Relaxed structures from a DFT study of the (40-43) twin boundary in WC-type WC

They can include metastable forms and reference structures, such as a clean host or a free molecule. Learned potentials proposed many of the starting structures, and made any amorphous part.

One form of the boundary (46 C and 46 W atoms), relaxed in r2SCAN:
92
Lattice="2.9127 0 0 -1.4563 13.6354 0 0 0 24.6012" pbc="T T T"
W -0.728 9.628 0.005
C 0.728 1.389 0.518
W 0.728 13.379 0.575
C 2.184 5.148 1.017
W 0.728 3.507 1.129
C 0.728 8.919 1.477
W -0.728 7.264 1.57
W 0.728 11.043 2.121
C -0.728 12.671 2.08
C 2.184 2.795 2.625
W 0.728 1.122 2.693
C 0.728 6.55 3.066
W 2.184 4.919 3.212
W 0.728 8.671 3.634
C -0.728 10.374 3.566
C 2.184 0.402 4.136
W -0.728 12.42 4.313
C 0.728 4.243 4.732
W 2.184 2.464 4.796
C -0.728 7.943 5.003
W 0.728 6.425 5.224
W -0.728 9.95 5.705
C 0.728 11.625 5.851
C 0.728 2.689 6.489
W 2.184 4.372 6.595
C 0.728 12.727 6.837
W 0.728 0.666 7.043
C -0.728 9.004 7.639
W 0.728 10.559 7.806
C 0.728 5.175 8.007
W -0.728 6.835 8.075
C 2.184 1.35 8.541
W 0.728 3.03 8.652
C -0.728 11.321 9.21
W 0.728 12.936 9.197
C 0.728 7.502 9.591
W -0.728 9.165 9.75
C 2.184 3.755 10.119
W 0.728 5.42 10.199
C 0.728 0.003 10.688
W 2.184 1.646 10.754
C 0.728 9.89 11.247
W -0.728 11.531 11.34
C 2.184 6.12 11.69
W 0.728 7.77 11.814
C 0.728 2.361 12.234
W 2.184 4.007 12.306
C 0.728 12.246 12.818
W 0.728 0.257 12.875
C -0.728 8.487 13.318
W 0.728 10.128 13.429
C 0.728 4.716 13.778
W 2.184 6.372 13.871
C 2.184 0.964 14.381
W 0.728 2.593 14.421
C -0.728 10.84 14.926
W 0.728 12.513 14.994
C 0.728 7.085 15.367
W -0.728 8.716 15.513
C 2.184 3.261 15.867
W 0.728 4.964 15.935
C -0.728 13.233 16.436
W 2.184 1.216 16.613
C 0.728 9.392 17.033
W -0.728 11.172 17.097
C 2.184 5.692 17.304
W 0.728 7.21 17.524
W 2.184 3.685 18.006
C 0.728 2.011 18.152
C 0.728 10.947 18.789
W -0.728 9.263 18.896
C 0.728 0.909 19.137
W 0.728 12.97 19.343
C 2.184 4.631 19.94
W 0.728 3.077 20.107
C 0.728 8.461 20.308
W 2.184 6.8 20.376
C -0.728 12.286 20.841
W 0.728 10.606 20.953
W 0.728 0.699 21.497
C 2.184 2.314 21.511
C 0.728 6.134 21.892
W 2.184 4.47 22.05
C -0.728 9.88 22.42
W 0.728 8.215 22.499
C 0.728 13.632 22.989
W -0.728 11.99 23.055
C 0.728 3.746 23.547
W 2.184 2.105 23.641
C -0.728 7.515 23.99
W 0.728 5.865 24.115
C 0.728 11.275 24.535

One form of the boundary (46 C and 46 W atoms), relaxed in r2SCAN:
92
Lattice="2.9127 0 0 -1.4563 13.6354 0 0 0 24.5106" pbc="T T T"
C 2.184 0.926 0.27
W -0.728 12.918 0.355
C 0.728 4.669 0.768
W 2.184 3.038 0.866
C -0.728 8.404 1.235
W 0.728 6.771 1.337
C 0.728 12.206 1.834
W -0.728 10.531 1.855
C 0.728 2.319 2.359
W 2.184 0.676 2.469
C 2.184 6.07 2.856
W 0.728 4.451 2.977
C 0.728 9.796 3.248
W -0.728 8.173 3.414
W 0.728 11.853 3.958
C -0.728 13.503 4.031
W 0.728 2.07 4.525
C 2.184 3.713 4.567
W 2.184 5.932 5.007
C 0.728 7.504 4.984
C -0.728 10.981 5.26
W 0.728 9.532 5.448
C 0.728 0.229 5.503
W 0.728 4.152 6.31
C -0.728 13.246 6.753
W 2.184 1.314 6.866
C 0.728 9.46 7.422
W -0.728 11.092 7.38
C 2.184 5.527 7.528
W 0.728 7.217 7.669
C 0.728 1.923 8.366
W 2.184 3.511 8.507
C 0.728 11.789 8.848
W -0.728 13.443 8.91
C -0.728 7.944 9.224
W 0.728 9.628 9.427
C 0.728 4.279 9.905
W 2.184 5.915 9.884
C 2.184 0.471 10.418
W 0.728 2.122 10.525
C -0.728 10.362 10.925
W 0.728 11.999 11.026
C 0.728 6.615 11.394
W -0.728 8.244 11.502
C 2.184 2.85 11.974
W 0.728 4.51 12.031
C -0.728 12.709 12.526
W 2.184 0.717 12.611
C 0.728 8.966 13.023
W -0.728 10.597 13.121
C 2.184 5.232 13.491
W 0.728 6.864 13.593
C 0.728 1.43 14.089
W 2.184 3.104 14.11
C 0.728 11.316 14.614
W -0.728 12.96 14.724
C -0.728 7.565 15.112
W 0.728 9.185 15.232
C 0.728 3.84 15.504
W 2.184 5.462 15.669
W 0.728 1.782 16.214
C 2.184 0.133 16.286
C -0.728 9.922 16.822
W 0.728 11.566 16.781
C 0.728 6.131 17.239
W -0.728 7.703 17.263
C 2.184 2.655 17.515
W 0.728 4.103 17.704
C 0.728 13.406 17.758
W 0.728 9.484 18.565
C 2.184 0.39 19.008
W -0.728 12.322 19.122
W 2.184 2.544 19.635
C 0.728 4.175 19.677
C -0.728 8.109 19.784
W 0.728 6.418 19.924
C 0.728 11.712 20.621
W -0.728 10.125 20.763
C 0.728 1.846 21.103
W 2.184 0.192 21.166
C 2.184 5.692 21.48
W 0.728 4.008 21.682
W -0.728 7.721 22.14
C 0.728 9.356 22.161
C -0.728 13.165 22.673
W 0.728 11.513 22.781
C 2.184 3.274 23.181
W 0.728 1.637 23.281
C 0.728 7.021 23.649
W 2.184 5.391 23.757
C -0.728 10.785 24.23
W 0.728 9.126 24.287

One form of the boundary (46 C and 46 W atoms), relaxed in r2SCAN:
92
Lattice="2.9127 0 0 -1.4563 13.6354 0 0 0 24.5058" pbc="T T T"
C 0 9.477 0.029
W 1.456 7.823 0.107
C 1.456 13.206 0.486
W 0 11.587 0.613
C 1.456 3.304 0.962
W 0 1.647 1.059
W 1.456 5.427 1.595
C 0 7.11 1.556
W 0 9.26 2.21
C 1.456 10.891 2.153
C 1.456 0.935 2.568
W 1.456 12.972 2.729
C 0 4.706 3.005
W 1.456 2.996 3.12
W 0 6.853 3.693
C 1.456 8.584 3.67
C 0 12.299 4.215
W 1.456 10.707 4.393
C 0 2.291 4.566
W 1.456 0.711 4.976
C 1.456 6.087 5.046
W 0 4.343 5.089
W 1.456 8.285 5.734
C 0 9.924 6.081
C 0 0.888 6.738
C 1.456 4.512 6.696
W 0 6.209 6.807
W 1.456 2.514 7.115
C 0 10.89 7.214
W 1.456 12.474 7.413
W 0 8.646 8.146
C 1.456 7.012 8.161
C 0 3.178 8.621
W 1.456 4.849 8.789
C 0 13.089 8.937
W 0 1.099 9.121
C 1.456 9.387 9.566
W 0 11.023 9.566
C 0 5.576 10.219
W 1.456 7.247 10.273
C 1.456 1.798 10.648
W 0 3.437 10.798
C 1.456 11.721 11.088
W 0 13.351 11.213
C 0 7.967 11.704
W 1.456 9.633 11.743
C 1.456 4.158 12.282
W 0 5.812 12.36
C 0 0.429 12.739
W 1.456 2.048 12.866
C 0 10.332 13.215
W 1.456 11.988 13.312
C 1.456 6.526 13.809
W 0 8.209 13.848
C 0 2.744 14.406
W 1.456 4.376 14.463
C 0 12.7 14.821
W 0 0.664 14.982
C 1.456 8.93 15.258
W 0 10.64 15.373
C 0 5.051 15.923
W 1.456 6.782 15.946
C 1.456 1.336 16.467
W 0 2.929 16.646
C 1.456 11.345 16.819
W 0 12.925 17.229
C 0 7.548 17.299
W 1.456 9.293 17.342
W 0 5.351 17.987
C 1.456 3.711 18.333
C 0 9.123 18.948
C 1.456 12.747 18.991
W 1.456 7.426 19.06
W 0 11.121 19.368
C 1.456 2.746 19.467
W 0 1.161 19.666
W 1.456 4.99 20.399
C 0 6.623 20.413
C 1.456 10.458 20.874
W 0 8.786 21.042
C 1.456 0.546 21.19
W 1.456 12.536 21.374
W 1.456 2.612 21.819
C 0 4.248 21.818
W 0 6.388 22.526
C 1.456 8.06 22.472
C 0 11.838 22.901
W 1.456 10.198 23.051
C 0 1.915 23.341
W 1.456 0.285 23.466
W 0 4.003 23.996
C 1.456 5.668 23.957

The cleaved cell (46 C and 46 W atoms), relaxed in r2SCAN:
92
Lattice="2.9127 0 0 -1.4563 13.6354 0 0 0 37.6012" pbc="T T F"
C 0.729 2.769 6.945
W 2.185 4.238 7.01
W 0.729 0.612 7.535
C 0.729 12.78 7.456
C -0.728 9.027 7.971
W 0.729 10.547 8.053
C 0.729 5.201 8.358
W -0.728 6.853 8.486
C 2.185 1.368 9.012
W 0.729 3.033 9.069
C -0.728 11.267 9.519
W 0.729 12.92 9.599
C 0.729 7.509 9.974
W -0.728 9.187 10.094
C 2.185 3.777 10.522
W 0.729 5.43 10.583
C 0.729 0.006 11.087
W 2.185 1.644 11.169
C 0.729 9.894 11.602
W -0.728 11.523 11.707
C 2.185 6.134 12.075
W 0.729 7.779 12.187
C 0.729 2.369 12.637
W 2.185 4.017 12.698
C 0.729 12.241 13.195
W 0.729 0.254 13.266
C -0.728 8.493 13.691
W 0.729 10.134 13.801
C 0.729 4.724 14.165
W 2.185 6.382 14.253
C 2.185 0.965 14.769
W 0.729 2.597 14.812
C -0.728 10.841 15.303
W 0.729 12.513 15.376
C 0.729 7.093 15.747
W -0.728 8.724 15.891
C 2.185 3.266 16.252
W 0.729 4.974 16.321
C -0.728 13.234 16.817
W 2.185 1.218 16.999
C 0.729 9.397 17.415
W -0.728 11.176 17.481
C 2.185 5.698 17.688
W 0.729 7.22 17.908
W 2.185 3.691 18.389
C 0.729 2.014 18.534
C 0.729 10.952 19.176
W -0.728 9.271 19.282
C 0.729 0.91 19.519
W 0.729 12.972 19.73
C 2.185 4.635 20.319
W 0.729 3.077 20.487
C 0.729 8.467 20.694
W 2.185 6.808 20.756
C -0.728 12.288 21.231
W 0.729 10.611 21.343
W 0.729 0.7 21.881
C 2.185 2.315 21.888
C 0.729 6.142 22.274
W 2.185 4.477 22.425
C -0.728 9.886 22.815
W 0.729 8.224 22.887
W -0.728 11.993 23.447
C 0.729 13.634 23.377
C 0.729 3.752 23.916
W 2.185 2.108 24.015
C -0.728 7.524 24.381
W 0.729 5.877 24.491
C 0.729 11.277 24.935
W -0.728 9.633 25.007
C 0.729 1.392 25.492
W 0.729 13.383 25.563
C 2.185 5.159 25.98
W 0.729 3.514 26.086
C 0.729 8.917 26.48
W -0.728 7.271 26.57
W 0.729 11.037 27.129
C -0.728 12.677 27.078
C 2.185 2.797 27.591
W 0.729 1.138 27.668
C 0.729 6.55 28.081
W 2.185 4.909 28.161
W 0.729 8.645 28.649
C -0.728 10.297 28.586
C 2.185 0.497 29.175
W -0.728 12.457 29.272
W 2.185 2.594 29.661
C 0.729 4.199 29.652
W 0.729 6.338 30.154
C -0.728 7.925 30.168
C 0.729 11.462 30.536
W -0.728 10.041 30.657
